Relaxed structures from a DFT study of the Ga vacancy at the threading edge (a-type) dislocation in GaN (P63mc)

They can include metastable forms and reference structures, such as a clean host or a free molecule. Learned potentials proposed many of the starting structures, and made any amorphous part.

The defect in the dipole's cell (Ga339N340, charge +1), relaxed in r2SCAN:
679
Lattice="27.1054 0 -0.0001 1.511 27.6512 -0.0001 0 0 10.3674" pbc="T T T"
Ga 16.183 1.621 -0.001
Ga 7.867 4.754 -0.001
Ga 17.972 9.806 0.003
Ga 21.075 9.762 0.003
Ga 24.171 9.838 0.001
Ga 14.912 9.956 0.002
Ga 11.898 10.143 0
Ga 19.52 12.532 0.008
Ga 22.584 12.544 0.005
Ga 16.503 12.706 0.009
Ga 25.593 12.755 0
Ga 13.508 12.912 0.002
Ga 10.533 13.137 -0.001
Ga 21.04 15.226 0.01
Ga 18.07 15.433 0.03
Ga 24.02 15.446 0.003
Ga 15.096 15.683 0.008
Ga 26.977 15.769 -0.001
Ga 12.094 15.877 0.004
Ga 2.893 15.98 -0.001
Ga 9.055 16.025 0.001
Ga 19.674 18.132 0.037
Ga 22.423 18.064 0.044
Ga 16.76 18.437 0.029
Ga 25.311 18.477 0.003
Ga 13.729 18.618 0.01
Ga 1.255 18.688 0.001
Ga 4.37 18.8 -0.001
Ga 7.511 18.821 0
Ga 10.641 18.755 0.004
Ga 15.626 21.294 0.023
Ga 26.456 21.336 0.006
Ga 12.368 21.45 0.005
Ga 2.63 21.487 -0.001
Ga 9.128 21.542 0
Ga 21.011 23.73 0.011
Ga 17.542 23.895 0.017
Ga 24.516 23.907 0.005
Ga 14.159 24.075 0.003
Ga 27.93 24.094 -0.001
Ga 10.817 24.223 0
Ga 19.338 26.508 0.002
Ga 22.71 26.505 0.001
Ga 15.944 26.662 0.004
Ga 26.126 26.657 0
Ga 12.557 26.836 0.001
Ga 18.939 21.111 0.068
Ga 23.137 21.145 0.059
N 2.093 7.359 1.949
N 5.213 7.799 1.948
N 6.782 7.813 1.95
N 17.978 9.819 1.948
N 21.08 9.772 1.946
N 24.176 9.849 1.944
N 14.913 9.976 1.95
N 27.212 10.056 1.941
N 11.882 10.162 1.945
N 3.035 10.382 1.921
N 8.945 10.43 1.922
N 5.989 10.658 1.897
N 19.529 12.553 1.942
N 22.581 12.561 1.938
N 25.579 12.78 1.939
N 13.521 12.938 1.947
N 1.433 13.076 1.935
N 10.54 13.151 1.938
N 4.437 13.303 1.927
N 7.53 13.326 1.928
N 21.049 15.237 1.924
N 24.008 15.482 1.934
N 26.961 15.793 1.94
N 12.108 15.896 1.946
N 2.878 16 1.937
N 9.067 16.042 1.94
N 5.97 16.078 1.938
N 22.439 18.145 1.941
N 19.771 18.279 1.949
N 25.317 18.499 1.934
N 1.253 18.698 1.94
N 4.37 18.804 1.943
N 7.515 18.824 1.945
N 10.649 18.762 1.948
N 19.519 1.536 1.963
N 16.188 1.596 1.965
N 22.855 1.573 1.963
N 12.818 1.747 1.964
N 26.241 1.711 1.962
N 2.554 1.898 1.965
N 9.422 1.922 1.966
N 5.992 2.08 1.972
N 17.878 4.283 1.959
N 21.165 4.264 1.958
N 24.473 4.33 1.958
N 14.582 4.379 1.96
N 0.729 4.486 1.96
N 11.241 4.541 1.963
N 4.166 4.702 1.969
N 7.817 4.728 1.971
N 19.523 7.009 1.953
N 22.736 7.025 1.952
N 16.32 7.081 1.954
N 25.959 7.138 1.952
N 13.12 7.226 1.955
N 9.893 7.423 1.952
N 16.523 12.742 1.95
N 18.104 15.499 1.96
N 15.114 15.714 1.951
N 16.783 18.471 1.957
N 13.741 18.63 1.952
N 23.029 21.042 1.995
N 18.948 21.099 1.973
N 15.632 21.279 1.971
N 26.428 21.307 1.957
N 12.372 21.439 1.959
N 2.621 21.47 1.953
N 5.884 21.544 1.953
N 9.13 21.532 1.955
N 21.027 23.683 1.983
N 24.491 23.842 1.969
N 17.545 23.875 1.976
N 14.163 24.05 1.965
N 27.916 24.054 1.96
N 4.18 24.208 1.959
N 10.821 24.201 1.962
N 7.505 24.258 1.96
N 19.349 26.476 1.971
N 22.708 26.468 1.97
N 15.949 26.635 1.968
N 26.115 26.61 1.965
N 2.426 26.795 1.962
N 12.561 26.808 1.965
N 5.824 26.955 1.965
N 9.181 26.959 1.966
Ga 21.526 19.759 2.533
Ga 17.844 0.687 2.591
Ga 21.19 0.68 2.591
Ga 14.471 0.828 2.592
Ga 24.574 0.809 2.59
Ga 0.881 0.988 2.59
Ga 11.086 1 2.592
Ga 4.305 1.162 2.588
Ga 7.681 1.167 2.589
Ga 16.211 3.445 2.591
Ga 19.517 3.386 2.591
Ga 22.831 3.422 2.59
Ga 12.878 3.591 2.591
Ga 26.184 3.554 2.589
Ga 2.482 3.742 2.593
Ga 9.498 3.769 2.594
Ga 5.995 3.962 2.595
Ga 17.904 6.126 2.592
Ga 21.134 6.105 2.591
Ga 14.681 6.224 2.591
Ga 24.377 6.171 2.589
Ga 0.533 6.324 2.588
Ga 11.448 6.385 2.589
Ga 3.822 6.529 2.588
Ga 8.175 6.557 2.591
Ga 19.517 8.845 2.595
Ga 16.399 8.922 2.596
Ga 22.653 8.86 2.594
Ga 25.764 8.972 2.594
Ga 13.327 9.072 2.595
Ga 1.705 9.185 2.593
Ga 10.295 9.257 2.594
Ga 4.614 9.557 2.585
Ga 7.381 9.578 2.586
Ga 17.977 11.648 2.599
Ga 21.059 11.594 2.596
Ga 24.142 11.673 2.594
Ga 14.957 11.824 2.595
Ga 27.156 11.896 2.589
Ga 11.955 12.014 2.592
Ga 3.01 12.202 2.588
Ga 8.979 12.252 2.589
Ga 5.992 12.415 2.588
Ga 19.508 14.358 2.604
Ga 22.59 14.363 2.596
Ga 16.535 14.586 2.598
Ga 25.581 14.608 2.588
Ga 13.549 14.788 2.594
Ga 1.435 14.905 2.588
Ga 10.544 14.984 2.591
Ga 4.447 15.107 2.59
Ga 7.514 15.131 2.59
Ga 21.031 17.007 2.568
Ga 23.988 17.294 2.591
Ga 18.2 17.362 2.587
Ga 15.205 17.562 2.6
Ga 26.91 17.628 2.59
Ga 12.155 17.735 2.592
Ga 2.846 17.822 2.589
Ga 5.952 17.899 2.589
Ga 9.069 17.867 2.591
Ga 17.25 20.288 2.566
Ga 24.87 20.286 2.573
Ga 13.951 20.461 2.587
Ga 28.142 20.516 2.58
Ga 4.28 20.63 2.585
Ga 10.726 20.593 2.588
Ga 7.507 20.653 2.587
Ga 19.215 22.886 2.582
Ga 22.8 22.914 2.594
Ga 15.801 23.113 2.589
Ga 26.267 23.141 2.586
Ga 2.539 23.303 2.586
Ga 12.454 23.275 2.589
Ga 5.858 23.379 2.587
Ga 9.151 23.368 2.589
Ga 21.022 25.573 2.593
Ga 17.608 25.714 2.592
Ga 24.442 25.705 2.588
Ga 14.216 25.889 2.591
Ga 27.866 25.895 2.588
Ga 10.842 26.046 2.59
Ga 4.158 26.052 2.588
Ga 7.505 26.104 2.588
N 17.909 6.131 4.545
N 21.128 6.113 4.544
N 14.707 6.223 4.544
N 24.351 6.177 4.542
N 0.451 6.317 4.538
N 11.534 6.37 4.54
N 3.565 6.488 4.518
N 8.438 6.514 4.52
N 19.515 8.842 4.539
N 16.402 8.912 4.539
N 22.646 8.858 4.537
N 25.747 8.963 4.533
N 13.344 9.053 4.537
N 1.666 9.165 4.528
N 10.337 9.233 4.532
N 4.542 9.543 4.498
N 7.457 9.563 4.499
N 17.969 11.634 4.537
N 21.058 11.588 4.535
N 24.145 11.666 4.532
N 14.946 11.797 4.537
N 27.161 11.881 4.53
N 11.951 11.992 4.536
N 3.005 12.198 4.52
N 8.985 12.246 4.522
N 5.992 12.38 4.509
N 19.504 14.346 4.534
N 22.59 14.359 4.526
N 16.51 14.545 4.536
N 25.59 14.594 4.526
N 13.535 14.765 4.54
N 1.44 14.896 4.528
N 10.535 14.972 4.533
N 4.451 15.092 4.525
N 7.505 15.115 4.526
N 21.037 17.008 4.493
N 18.121 17.271 4.52
N 23.991 17.278 4.519
N 15.187 17.538 4.547
N 26.902 17.618 4.534
N 12.145 17.722 4.541
N 2.842 17.814 4.534
N 5.946 17.894 4.534
N 9.06 17.859 4.537
N 21.699 19.892 4.54
N 17.191 20.27 4.545
N 24.882 20.304 4.536
N 13.942 20.462 4.549
N 28.14 20.524 4.54
N 4.275 20.638 4.542
N 10.722 20.597 4.546
N 7.503 20.66 4.544
N 5.855 23.398 4.549
N 17.843 0.706 4.559
N 21.192 0.701 4.558
N 24.577 0.841 4.553
N 14.471 0.853 4.556
N 0.881 1.019 4.554
N 11.086 1.026 4.557
N 4.31 1.196 4.559
N 7.675 1.199 4.56
N 19.517 3.401 4.552
N 22.828 3.441 4.551
N 16.213 3.46 4.552
N 12.886 3.605 4.552
N 26.176 3.576 4.55
N 2.469 3.759 4.557
N 9.512 3.78 4.56
N 5.994 4.022 4.571
N 19.227 22.949 4.566
N 22.829 22.953 4.568
N 15.802 23.136 4.561
N 26.267 23.168 4.554
N 2.536 23.326 4.55
N 12.452 23.294 4.554
N 9.148 23.385 4.551
N 21.026 25.588 4.571
N 17.609 25.744 4.561
N 24.45 25.743 4.556
N 14.214 25.918 4.557
N 27.868 25.929 4.553
N 4.161 26.082 4.554
N 7.503 26.128 4.554
N 10.837 26.073 4.556
Ga 4.888 7.716 5.081
Ga 7.114 7.737 5.085
Ga 22.42 18.106 5.129
Ga 23.172 21.127 5.122
Ga 16.183 1.621 5.182
Ga 19.516 1.561 5.182
Ga 22.857 1.603 5.181
Ga 26.243 1.745 5.18
Ga 12.818 1.772 5.182
Ga 2.553 1.927 5.18
Ga 9.426 1.946 5.181
Ga 5.994 2.116 5.178
Ga 17.877 4.296 5.181
Ga 21.161 4.28 5.18
Ga 24.466 4.349 5.178
Ga 14.587 4.392 5.179
Ga 0.711 4.501 5.174
Ga 11.261 4.55 5.176
Ga 4.122 4.731 5.181
Ga 7.867 4.754 5.183
Ga 19.521 7.011 5.182
Ga 22.722 7.029 5.18
Ga 16.33 7.08 5.181
Ga 25.915 7.138 5.177
Ga 13.165 7.22 5.178
Ga 1.949 7.348 5.176
Ga 10.043 7.409 5.178
Ga 17.973 9.806 5.187
Ga 21.075 9.763 5.186
Ga 24.17 9.839 5.185
Ga 14.912 9.956 5.184
Ga 27.2 10.04 5.181
Ga 11.898 10.143 5.183
Ga 3.016 10.377 5.175
Ga 8.971 10.426 5.176
Ga 5.992 10.581 5.163
Ga 19.52 12.534 5.192
Ga 22.583 12.546 5.188
Ga 16.502 12.706 5.186
Ga 25.593 12.756 5.181
Ga 13.508 12.913 5.185
Ga 1.446 13.06 5.179
Ga 10.533 13.137 5.182
Ga 4.455 13.272 5.179
Ga 7.518 13.296 5.18
Ga 21.042 15.239 5.19
Ga 18.063 15.437 5.186
Ga 24.02 15.447 5.18
Ga 15.095 15.684 5.19
Ga 26.978 15.769 5.181
Ga 12.093 15.878 5.186
Ga 2.894 15.98 5.182
Ga 9.055 16.025 5.184
Ga 5.971 16.063 5.181
Ga 19.664 18.069 5.236
Ga 16.767 18.444 5.191
Ga 25.317 18.484 5.183
Ga 13.728 18.619 5.187
Ga 1.258 18.689 5.181
Ga 4.372 18.8 5.182
Ga 7.512 18.821 5.183
Ga 10.64 18.755 5.185
Ga 18.867 21.138 5.162
Ga 15.615 21.293 5.17
Ga 26.465 21.335 5.158
Ga 12.364 21.45 5.181
Ga 2.633 21.488 5.176
Ga 9.127 21.542 5.181
Ga 5.886 21.556 5.18
Ga 21.013 23.716 5.196
Ga 17.538 23.904 5.187
Ga 24.515 23.91 5.185
Ga 14.156 24.078 5.185
Ga 27.93 24.096 5.18
Ga 4.188 24.237 5.18
Ga 10.816 24.224 5.182
Ga 7.506 24.28 5.181
Ga 19.34 26.507 5.184
Ga 22.71 26.503 5.183
Ga 15.942 26.665 5.185
Ga 26.126 26.658 5.181
Ga 2.434 26.834 5.181
Ga 12.557 26.837 5.183
Ga 5.832 26.986 5.18
Ga 9.177 26.987 5.181
N 20.436 19.915 5.307
N 19.518 1.534 7.147
N 16.189 1.593 7.148
N 22.854 1.572 7.147
N 12.817 1.747 7.148
N 26.243 1.715 7.145
N 2.555 1.901 7.148
N 17.879 4.281 7.142
N 21.164 4.263 7.142
N 24.473 4.33 7.142
N 14.582 4.377 7.144
N 0.729 4.487 7.144
N 11.24 4.54 7.147
N 19.523 7.007 7.137
N 22.735 7.024 7.136
N 16.32 7.078 7.138
N 25.958 7.138 7.135
N 13.119 7.222 7.139
N 2.094 7.359 7.133
N 9.892 7.421 7.136
N 5.212 7.799 7.132
N 6.782 7.813 7.134
N 17.977 9.814 7.131
N 21.079 9.769 7.129
N 24.175 9.848 7.127
N 14.908 9.965 7.132
N 27.212 10.054 7.124
N 11.88 10.159 7.129
N 3.034 10.381 7.104
N 8.944 10.429 7.106
N 5.988 10.658 7.081
N 19.528 12.546 7.126
N 22.579 12.559 7.121
N 16.508 12.711 7.129
N 25.581 12.774 7.121
N 13.516 12.932 7.131
N 1.433 13.075 7.118
N 10.537 13.149 7.122
N 4.437 13.302 7.11
N 7.528 13.325 7.111
N 21.043 15.249 7.11
N 18.052 15.422 7.124
N 24.011 15.461 7.112
N 15.099 15.701 7.136
N 26.96 15.791 7.123
N 12.098 15.894 7.129
N 2.878 15.999 7.121
N 9.063 16.042 7.123
N 5.968 16.077 7.121
N 19.577 17.997 7.145
N 22.431 18.088 7.063
N 16.729 18.454 7.14
N 25.32 18.505 7.128
N 13.706 18.634 7.132
N 1.259 18.701 7.124
N 4.371 18.805 7.127
N 7.511 18.825 7.129
N 10.635 18.764 7.13
N 18.633 21.158 7.124
N 23.318 21.154 7.083
N 15.526 21.304 7.132
N 26.529 21.343 7.12
N 12.337 21.448 7.137
N 2.65 21.478 7.132
N 5.889 21.547 7.135
N 9.12 21.535 7.137
N 14.149 24.061 7.147
N 27.933 24.07 7.143
N 4.186 24.214 7.142
N 10.814 24.207 7.145
N 7.505 24.262 7.143
N 26.123 26.621 7.147
N 2.431 26.802 7.145
N 12.558 26.812 7.148
N 5.825 26.958 7.148
N 9.18 26.962 7.149
N 9.421 1.924 7.15
N 5.992 2.081 7.155
N 4.166 4.703 7.153
N 7.817 4.728 7.155
N 21.023 23.645 7.173
N 17.529 23.882 7.155
N 24.52 23.875 7.154
N 19.348 26.469 7.155
N 22.707 26.463 7.154
N 15.945 26.637 7.151
Ga 19.802 19.799 7.571
Ga 17.845 0.684 7.775
Ga 21.188 0.679 7.774
Ga 14.47 0.829 7.777
Ga 24.578 0.816 7.774
Ga 0.883 0.992 7.774
Ga 11.084 1.003 7.777
Ga 4.306 1.164 7.772
Ga 7.68 1.169 7.773
Ga 16.212 3.444 7.775
Ga 19.517 3.385 7.774
Ga 22.83 3.421 7.773
Ga 12.878 3.591 7.775
Ga 26.185 3.557 7.773
Ga 2.483 3.744 7.777
Ga 9.497 3.769 7.778
Ga 5.995 3.963 7.778
Ga 17.904 6.124 7.776
Ga 21.134 6.104 7.775
Ga 14.681 6.222 7.775
Ga 24.377 6.17 7.773
Ga 0.533 6.325 7.771
Ga 11.447 6.383 7.773
Ga 3.822 6.529 7.772
Ga 8.175 6.557 7.775
Ga 19.517 8.842 7.779
Ga 16.397 8.918 7.78
Ga 22.653 8.858 7.778
Ga 25.764 8.971 7.777
Ga 13.323 9.066 7.779
Ga 1.705 9.184 7.777
Ga 10.293 9.256 7.778
Ga 4.613 9.557 7.769
Ga 7.38 9.577 7.769
Ga 17.974 11.64 7.783
Ga 21.058 11.59 7.781
Ga 24.14 11.671 7.778
Ga 14.945 11.806 7.781
Ga 27.157 11.892 7.773
Ga 11.95 12.01 7.776
Ga 3.01 12.201 7.772
Ga 8.977 12.251 7.773
Ga 5.99 12.414 7.771
Ga 19.501 14.349 7.783
Ga 22.581 14.357 7.78
Ga 16.498 14.536 7.786
Ga 25.586 14.596 7.774
Ga 13.532 14.78 7.779
Ga 1.436 14.903 7.772
Ga 10.537 14.981 7.775
Ga 4.446 15.106 7.774
Ga 7.511 15.129 7.774
Ga 21.025 16.999 7.808
Ga 18.026 17.211 7.825
Ga 24.013 17.251 7.766
Ga 15.145 17.548 7.782
Ga 26.923 17.621 7.774
Ga 12.131 17.731 7.777
Ga 2.85 17.82 7.773
Ga 5.95 17.898 7.773
Ga 9.06 17.865 7.775
Ga 22.381 19.765 7.83
Ga 16.994 20.281 7.807
Ga 25.069 20.327 7.776
Ga 13.884 20.465 7.777
Ga 28.196 20.523 7.77
Ga 4.294 20.632 7.77
Ga 10.706 20.594 7.773
Ga 7.505 20.654 7.772
Ga 19.161 22.928 7.798
Ga 22.855 22.954 7.781
Ga 15.773 23.127 7.774
Ga 26.294 23.166 7.77
Ga 2.549 23.31 7.77
Ga 12.443 23.281 7.773
Ga 5.86 23.382 7.771
Ga 9.148 23.371 7.772
Ga 21.021 25.565 7.775
Ga 17.6 25.722 7.779
Ga 24.454 25.725 7.774
Ga 14.209 25.897 7.777
Ga 27.874 25.907 7.773
Ga 10.84 26.05 7.774
Ga 4.161 26.056 7.772
Ga 7.505 26.106 7.772
N 20.292 19.866 9.52
N 17.842 0.706 9.742
N 21.192 0.702 9.741
N 24.577 0.841 9.738
N 14.471 0.851 9.74
N 0.881 1.019 9.739
N 11.086 1.025 9.741
N 4.31 1.196 9.743
N 7.675 1.199 9.744
N 19.517 3.401 9.735
N 22.828 3.441 9.734
N 16.213 3.46 9.736
N 12.886 3.605 9.736
N 26.176 3.576 9.734
N 2.469 3.758 9.741
N 9.512 3.78 9.743
N 17.909 6.13 9.729
N 21.128 6.113 9.728
N 14.707 6.223 9.728
N 24.351 6.177 9.726
N 0.451 6.317 9.722
N 11.534 6.37 9.724
N 3.565 6.488 9.702
N 8.438 6.514 9.704
N 19.515 8.841 9.723
N 16.401 8.911 9.723
N 22.646 8.857 9.721
N 25.747 8.963 9.717
N 13.344 9.053 9.722
N 1.666 9.165 9.712
N 10.337 9.232 9.716
N 4.542 9.543 9.681
N 7.457 9.563 9.683
N 17.968 11.632 9.721
N 21.058 11.587 9.719
N 24.146 11.665 9.715
N 14.947 11.797 9.724
N 27.161 11.88 9.714
N 11.95 11.992 9.72
N 3.005 12.198 9.704
N 8.984 12.246 9.706
N 5.992 12.38 9.693
N 19.5 14.343 9.713
N 22.592 14.355 9.708
N 16.513 14.544 9.727
N 25.59 14.594 9.712
N 13.535 14.764 9.724
N 1.439 14.896 9.712
N 10.535 14.972 9.717
N 4.451 15.092 9.709
N 7.505 15.115 9.71
N 21.043 17.001 9.708
N 18.117 17.259 9.746
N 23.98 17.278 9.692
N 15.183 17.536 9.728
N 26.899 17.617 9.715
N 12.145 17.723 9.726
N 2.84 17.815 9.717
N 5.945 17.894 9.719
N 9.06 17.859 9.721
N 21.846 19.836 9.663
N 24.861 20.311 9.737
N 13.947 20.463 9.74
N 28.133 20.525 9.731
N 4.273 20.638 9.728
N 10.723 20.597 9.732
N 7.503 20.66 9.729
N 15.804 23.13 9.743
N 26.268 23.163 9.737
N 2.536 23.325 9.734
N 12.453 23.293 9.738
N 5.855 23.397 9.733
N 9.148 23.385 9.735
N 21.027 25.594 9.748
N 17.61 25.738 9.746
N 24.45 25.742 9.743
N 14.214 25.916 9.742
N 27.868 25.928 9.738
N 4.161 26.082 9.738
N 7.503 26.128 9.738
N 10.837 26.073 9.74
N 5.995 4.022 9.755
N 17.198 20.262 9.755
N 19.231 22.94 9.754
N 22.827 22.943 9.751
Ga 4.888 7.716 10.265
Ga 7.114 7.737 10.269
Ga 5.992 10.581 10.347
Ga 19.516 1.561 10.366
Ga 22.857 1.604 10.365
Ga 26.243 1.745 10.364
Ga 12.818 1.771 10.366
Ga 2.553 1.927 10.364
Ga 9.426 1.945 10.365
Ga 5.995 2.116 10.362
Ga 17.877 4.296 10.364
Ga 21.161 4.28 10.364
Ga 24.466 4.349 10.362
Ga 14.587 4.391 10.363
Ga 0.711 4.501 10.358
Ga 11.261 4.55 10.36
Ga 4.122 4.73 10.364
Ga 19.521 7.011 10.366
Ga 22.722 7.029 10.364
Ga 16.33 7.079 10.365
Ga 25.915 7.138 10.361
Ga 13.165 7.22 10.362
Ga 1.949 7.348 10.36
Ga 10.043 7.409 10.362
Ga 27.2 10.04 10.366
Ga 3.015 10.377 10.359
Ga 8.971 10.426 10.36
Ga 1.446 13.06 10.363
Ga 4.455 13.272 10.363
Ga 7.518 13.296 10.364
Ga 5.971 16.064 10.366
Ga 5.886 21.556 10.366
Ga 4.188 24.236 10.365
Ga 7.506 24.279 10.365
Ga 2.434 26.833 10.366
Ga 5.831 26.986 10.364
Ga 9.177 26.987 10.365
